Relaxed structures from a DFT study of CH3CC adsorbed on Ni-terminated δ-Ni2Si(100) (axes b < a < c)

They can include metastable forms and reference structures, such as a clean host or a free molecule. Learned potentials proposed many of the starting structures, and made any amorphous part.

A slab (C3H3Ni48Si24), relaxed in rev-vdW-DF2 with the first 32 atoms held:
78
Lattice="10.2355 0 0 -0.551 10.2207 0 0 0 25" pbc="T T F"
Ni 0.311 1.679 6
Ni 7.85 4.234 6
Ni 5.154 6.789 6
Ni 2.457 9.344 6
Ni 4.737 0.949 6.646
Ni 2.041 3.504 6.646
Ni 9.58 6.059 6.646
Ni 6.883 8.614 6.646
Si 9.008 0.055 6.872
Si 6.311 2.61 6.872
Si 3.615 5.165 6.872
Si 0.918 7.72 6.872
Si 2.542 1.332 7.232
Si -0.155 3.887 7.232
Si 7.384 6.443 7.232
Si 4.687 8.998 7.232
Ni 8.507 2.226 7.459
Ni 5.81 4.782 7.459
Ni 3.114 7.337 7.459
Ni 0.417 9.892 7.459
Ni 6.777 0.401 8.104
Ni 4.081 2.956 8.104
Ni 1.384 5.511 8.104
Ni 8.923 8.067 8.104
Ni 0.762 2.154 8.508
Ni 8.3 4.709 8.508
Ni 5.604 7.264 8.508
Ni 2.907 9.819 8.508
Ni 9.268 0.329 9.154
Ni 6.571 2.884 9.154
Ni 3.874 5.439 9.154
Ni 1.178 7.994 9.154
Si 9.834 6.325 9.271
Si 4.995 1.223 9.354
Si 2.307 3.772 9.363
Si 7.136 8.896 9.357
Si 8.729 2.461 9.794
Si 6.033 5.016 9.792
Si 3.343 7.578 9.774
Si 0.642 10.135 9.774
Ni 2.772 1.58 9.949
Ni 0.08 4.129 9.908
Ni 7.615 6.693 9.898
Ni 4.92 9.243 9.942
Ni 7.196 0.838 10.541
Ni 4.496 3.399 10.542
Ni 1.823 5.933 10.547
Ni 9.315 8.525 10.565
Ni 0.355 1.725 11.036
Ni 5.191 6.834 11.032
Ni 7.872 4.253 11.084
Ni 2.498 9.389 11.057
Ni 9.546 6.034 11.457
Ni 4.724 0.935 11.586
Ni 1.992 3.514 11.611
Ni 6.883 8.573 11.603
Si 0.895 7.694 11.993
Ni 8.487 2.162 12.236
Si -0.194 3.849 12.221
Ni 5.747 4.755 12.236
Si 7.327 6.406 12.191
Ni 3.108 7.303 12.214
Ni 0.385 9.886 12.208
Si 2.529 1.33 12.277
Si 6.25 2.543 12.3
Si 3.503 5.083 12.297
Si 4.679 8.986 12.271
Si 8.379 10.157 12.298
Ni 6.739 0.36 12.914
Ni 4.044 2.916 12.916
Ni 1.209 5.56 12.962
Ni 8.941 7.899 12.986
C 0.045 6.505 14.033
C 9.336 7.066 14.703
H 7.595 6.762 15.874
C 8.602 7.199 15.973
H 8.471 8.254 16.253
H 9.131 6.676 16.785

A slab (C3H3Ni48Si24), relaxed in rev-vdW-DF2 with the first 32 atoms held:
78
Lattice="10.2355 0 0 -0.551 10.2207 0 0 0 25" pbc="T T F"
Ni 0.311 1.679 6
Ni 7.85 4.234 6
Ni 5.154 6.789 6
Ni 2.457 9.344 6
Ni 4.737 0.949 6.646
Ni 2.041 3.504 6.646
Ni 9.58 6.059 6.646
Ni 6.883 8.614 6.646
Si 9.008 0.055 6.872
Si 6.311 2.61 6.872
Si 3.615 5.165 6.872
Si 0.918 7.72 6.872
Si 2.542 1.332 7.232
Si -0.155 3.887 7.232
Si 7.384 6.443 7.232
Si 4.687 8.998 7.232
Ni 8.507 2.226 7.459
Ni 5.81 4.782 7.459
Ni 3.114 7.337 7.459
Ni 0.417 9.892 7.459
Ni 6.777 0.401 8.104
Ni 4.081 2.956 8.104
Ni 1.384 5.511 8.104
Ni 8.923 8.067 8.104
Ni 0.762 2.154 8.508
Ni 8.3 4.709 8.508
Ni 5.604 7.264 8.508
Ni 2.907 9.819 8.508
Ni 9.268 0.329 9.154
Ni 6.571 2.884 9.154
Ni 3.874 5.439 9.154
Ni 1.178 7.994 9.154
Si 5.001 1.223 9.322
Si 2.29 3.783 9.334
Si 9.847 6.328 9.387
Si 7.147 8.891 9.388
Si 8.738 2.461 9.772
Si 6.052 5.028 9.788
Si 3.338 7.59 9.794
Si 0.629 10.14 9.77
Ni 2.782 1.584 9.91
Ni 7.633 6.697 9.945
Ni 4.915 9.242 9.928
Ni 0.076 4.125 10.005
Ni 7.188 0.828 10.525
Ni 4.51 3.407 10.526
Ni 1.806 5.964 10.525
Ni 9.375 8.521 10.575
Ni 0.404 1.759 10.98
Ni 7.905 4.248 11.048
Ni 5.2 6.833 11.032
Ni 2.368 9.394 11.096
Ni 4.696 0.922 11.535
Ni 2.092 3.538 11.567
Ni 9.58 6.01 11.634
Ni 6.838 8.569 11.626
Ni 8.436 2.103 12.168
Si 6.229 2.549 12.186
Ni 5.798 4.761 12.213
Ni 3.097 7.318 12.202
Si 4.617 8.987 12.248
Si 2.571 1.351 12.251
Si 3.593 5.118 12.331
Si 7.397 6.387 12.269
Si 0.862 7.732 12.25
Si -0.056 3.907 12.406
Ni 0.302 9.994 12.372
Si 8.229 10.065 12.599
Ni 6.626 0.368 12.919
C 10.123 1.338 12.872
Ni 4.082 2.925 12.91
Ni 1.422 5.574 12.901
Ni 8.909 7.976 12.952
C 9.847 2.494 13.628
C 9.517 2.569 15.087
H 8.89 3.446 15.305
H 8.993 1.661 15.426
H 0.211 2.666 15.674

A slab (C3H3Ni48Si24), relaxed in rev-vdW-DF2 with the first 32 atoms held:
78
Lattice="10.2355 0 0 -0.551 10.2207 0 0 0 25" pbc="T T F"
Ni 0.311 1.679 6
Ni 7.85 4.234 6
Ni 5.154 6.789 6
Ni 2.457 9.344 6
Ni 4.737 0.949 6.646
Ni 2.041 3.504 6.646
Ni 9.58 6.059 6.646
Ni 6.883 8.614 6.646
Si 9.008 0.055 6.872
Si 6.311 2.61 6.872
Si 3.615 5.165 6.872
Si 0.918 7.72 6.872
Si 2.542 1.332 7.232
Si -0.155 3.887 7.232
Si 7.384 6.443 7.232
Si 4.687 8.998 7.232
Ni 8.507 2.226 7.459
Ni 5.81 4.782 7.459
Ni 3.114 7.337 7.459
Ni 0.417 9.892 7.459
Ni 6.777 0.401 8.104
Ni 4.081 2.956 8.104
Ni 1.384 5.511 8.104
Ni 8.923 8.067 8.104
Ni 0.762 2.154 8.508
Ni 8.3 4.709 8.508
Ni 5.604 7.264 8.508
Ni 2.907 9.819 8.508
Ni 9.268 0.329 9.154
Ni 6.571 2.884 9.154
Ni 3.874 5.439 9.154
Ni 1.178 7.994 9.154
Si 5.002 1.21 9.32
Si 7.149 8.882 9.346
Si 2.292 3.774 9.369
Si 9.823 6.334 9.36
Si 3.346 7.605 9.749
Si 8.75 2.468 9.797
Si 6.054 5.03 9.753
Si 0.638 10.138 9.785
Ni 2.792 1.601 9.913
Ni 4.934 9.245 9.941
Ni 0.09 4.13 9.95
Ni 7.615 6.684 9.955
Ni 7.223 0.834 10.533
Ni 1.735 6.012 10.54
Ni 9.343 8.508 10.545
Ni 4.542 3.399 10.562
Ni 2.504 9.455 10.98
Ni 0.424 1.745 11.072
Ni 7.785 4.238 11.093
Ni 5.217 6.831 11.061
Ni 4.768 0.919 11.555
Ni 9.525 5.988 11.604
Ni 6.879 8.596 11.576
Ni 2.136 3.48 11.677
Si 3.635 5.302 11.704
Ni 3.028 7.426 12.142
Si 2.578 1.235 12.232
Ni 8.534 2.153 12.219
Si 6.318 2.515 12.217
Ni 0.411 9.826 12.228
Si -0.195 3.848 12.25
Si 7.32 6.399 12.282
Si 0.782 7.589 12.305
Si 4.707 8.983 12.284
Si 8.414 10.173 12.29
Ni 5.701 4.709 12.432
Ni 6.772 0.354 12.921
Ni 1.373 5.393 12.937
Ni 8.851 7.998 12.924
Ni 4.141 2.762 13.016
C 2.886 4.353 13.389
C 4.183 4.569 13.819
H 4.469 6.373 14.935
C 4.598 5.286 15.074
H 5.645 5.092 15.337
H 3.951 4.971 15.91

A slab (C3H3Ni48Si24), relaxed in rev-vdW-DF2 with the first 32 atoms held:
78
Lattice="10.2355 0 0 -0.551 10.2207 0 0 0 25" pbc="T T F"
Ni 0.311 1.679 6
Ni 7.85 4.234 6
Ni 5.154 6.789 6
Ni 2.457 9.344 6
Ni 4.737 0.949 6.646
Ni 2.041 3.504 6.646
Ni 9.58 6.059 6.646
Ni 6.883 8.614 6.646
Si 9.008 0.055 6.872
Si 6.311 2.61 6.872
Si 3.615 5.165 6.872
Si 0.918 7.72 6.872
Si 2.542 1.332 7.232
Si -0.155 3.887 7.232
Si 7.384 6.443 7.232
Si 4.687 8.998 7.232
Ni 8.507 2.226 7.459
Ni 5.81 4.782 7.459
Ni 3.114 7.337 7.459
Ni 0.417 9.892 7.459
Ni 6.777 0.401 8.104
Ni 4.081 2.956 8.104
Ni 1.384 5.511 8.104
Ni 8.923 8.067 8.104
Ni 0.762 2.154 8.508
Ni 8.3 4.709 8.508
Ni 5.604 7.264 8.508
Ni 2.907 9.819 8.508
Ni 9.268 0.329 9.154
Ni 6.571 2.884 9.154
Ni 3.874 5.439 9.154
Ni 1.178 7.994 9.154
Si 2.276 3.763 9.237
Si 5.006 1.212 9.344
Si 9.823 6.338 9.402
Si 7.152 8.881 9.37
Si 6.074 5.051 9.705
Si 8.726 2.479 9.813
Si 3.348 7.601 9.773
Si 0.648 10.129 9.791
Ni 2.795 1.588 9.895
Ni 0.065 4.127 9.945
Ni 4.934 9.251 9.948
Ni 7.63 6.688 9.994
Ni 7.211 0.833 10.539
Ni 1.726 6.006 10.531
Ni 9.349 8.504 10.548
Ni 4.607 3.409 10.569
Ni 5.225 6.789 11.047
Ni 2.525 9.432 11.015
Ni 0.354 1.688 11.069
Ni 7.705 4.276 11.149
Ni 2.056 3.451 11.441
Ni 4.72 0.988 11.599
Ni 6.865 8.593 11.605
Si 3.6 5.202 11.66
Ni 9.593 5.941 11.678
Si 2.519 1.287 12.225
Ni 8.493 2.195 12.223
Si 6.253 2.583 12.244
Ni 3.087 7.372 12.183
Ni 0.42 9.803 12.229
Si -0.111 3.816 12.286
Si 7.34 6.398 12.33
Si 0.838 7.56 12.33
Si 4.689 9.014 12.285
Si 8.414 10.197 12.291
Ni 5.638 4.793 12.628
Ni 6.757 0.394 12.906
Ni 8.883 8.004 12.906
Ni 3.965 2.974 12.967
Ni 1.662 5.329 12.972
C 3.214 4.716 13.807
C 4.435 4.436 14.274
H 6.03 3.844 15.597
C 5.108 4.438 15.606
H 5.365 5.47 15.894
H 4.428 4.029 16.372

A slab (C3H3Ni48Si24), relaxed in rev-vdW-DF2 with the first 32 atoms held:
78
Lattice="10.2355 0 0 -0.551 10.2207 0 0 0 25" pbc="T T F"
Ni 0.311 1.679 6
Ni 7.85 4.234 6
Ni 5.154 6.789 6
Ni 2.457 9.344 6
Ni 4.737 0.949 6.646
Ni 2.041 3.504 6.646
Ni 9.58 6.059 6.646
Ni 6.883 8.614 6.646
Si 9.008 0.055 6.872
Si 6.311 2.61 6.872
Si 3.615 5.165 6.872
Si 0.918 7.72 6.872
Si 2.542 1.332 7.232
Si -0.155 3.887 7.232
Si 7.384 6.443 7.232
Si 4.687 8.998 7.232
Ni 8.507 2.226 7.459
Ni 5.81 4.782 7.459
Ni 3.114 7.337 7.459
Ni 0.417 9.892 7.459
Ni 6.777 0.401 8.104
Ni 4.081 2.956 8.104
Ni 1.384 5.511 8.104
Ni 8.923 8.067 8.104
Ni 0.762 2.154 8.508
Ni 8.3 4.709 8.508
Ni 5.604 7.264 8.508
Ni 2.907 9.819 8.508
Ni 9.268 0.329 9.154
Ni 6.571 2.884 9.154
Ni 3.874 5.439 9.154
Ni 1.178 7.994 9.154
Si 7.138 8.87 9.234
Si 2.301 3.779 9.345
Si 4.996 1.233 9.369
Si 9.83 6.333 9.397
Si 8.727 2.473 9.793
Si 6.037 5.008 9.79
Si 3.337 7.57 9.79
Si 0.652 10.139 9.771
Ni 2.778 1.58 9.934
Ni 0.081 4.135 9.928
Ni 4.922 9.252 9.884
Ni 7.605 6.685 9.975
Ni 4.491 3.386 10.542
Ni 1.78 5.958 10.54
Ni 9.38 8.496 10.542
Ni 7.175 0.861 10.563
Ni 0.348 1.735 11.042
Ni 7.904 4.266 11.048
Ni 2.503 9.393 11.021
Ni 5.176 6.798 11.062
Ni 6.878 8.619 11.433
Ni 4.749 0.897 11.614
Ni 2.029 3.495 11.574
Ni 9.482 6.046 11.648
Si 9.023 0.065 12.003
Ni 5.797 4.686 12.207
Ni 3.054 7.305 12.217
Si 4.644 8.933 12.176
Ni 0.444 9.871 12.217
Si 2.541 1.332 12.258
Ni 8.463 2.212 12.262
Si -0.171 3.874 12.26
Si 3.568 5.103 12.282
Si 0.821 7.63 12.257
Si 6.235 2.452 12.394
Si 7.263 6.455 12.366
Ni 4.038 2.919 12.916
Ni 1.349 5.465 12.9
Ni 8.871 8.16 12.916
Ni 6.818 0.154 12.985
C 7.009 8.79 13.619
C 7.304 7.536 14.049
C 7.314 6.933 15.427
H 8.001 6.077 15.475
H 6.305 6.577 15.686
H 7.622 7.679 16.175
